Sc4PSe3 (I4/mmm)

This crystal was derived from Sc4AsSe3 (I4/mmm; itself a constructed crystal) by replacing As by P.

Structure relaxed by r2SCAN in a DFT program. Relaxed separately: the hybrid HSE12s+SOC, PBEsol and the machine-learned potential SevenNet-0.

Computing times, on virtual CPUs of a shared AMD EPYC server
Method | k-points | One run
r2SCAN | 9×9×9 | 72 s on 1 CPU
PBEsol | 9×9×9 | 43 s on 1 CPU
HSE12s+SOC | 7×7×7 | 4 min on 16 CPUs
SevenNet-0 | n/a | under 1 s on 1 CPU
One run is the wall time to compute the 8-atom cell from scratch, at fixed geometry with those k-points, plus any analysis of its bands, orbitals and charges, which differs between methods.

The formation energy's elemental references include orthorhombic P. HSE12s+SOC tends to make a metal's bands too wide and its moments too large, so a GGA is often nearer to measurement. HSE12s is a refit of the screened hybrid HSE06, with more exact exchange of half the range. The density of states is a broadened average over interpolated bands, and can be 20% or more from the value at the Fermi level itself.

data_Sc4PSe3
_symmetry_space_group_name_H-M 'I4/mmm'
_symmetry_Int_Tables_number 139
_cell_length_a 5.407
_cell_length_b 5.407
_cell_length_c 10.949
_cell_angle_alpha 90
_cell_angle_beta 90
_cell_angle_gamma 90
loop_
_atom_site_label
_atom_site_fract_x
_atom_site_fract_y
_atom_site_fract_z
Sc1 0 0.5 0
Sc2 0 0 0.2308
P1 0 0 0
Se1 0 0 0.5
Se2 0 0.5 0.25

Property | r2SCAN | HSE12s+SOC | PBEsol | SevenNet-0
Formation energy (eV/atom) | −1.849 | n/a | −1.697 | −1.650
Volume per atom (Å³) | 20.01 | 19.75 | 19.28 | 20.24
Bulk modulus (GPa) | 89 | n/a | 92 | 80
Density of states at E_F (states/eV per atom) | 0.42 | 0.34 | 0.43 | n/a
Shear modulus (GPa) | 54 | n/a | 53 | 34
Debye temperature from elasticity (K) | 415 | n/a | 408 | 334
Highest phonon at Γ (cm⁻¹) | n/a | n/a | 376 | 311

It has no band gap in r2SCAN, and the states at the Fermi level are mainly Sc d. It has none in HSE12s+SOC either.

At 0 K, PBEsol finds no imaginary vibration at the zone centre.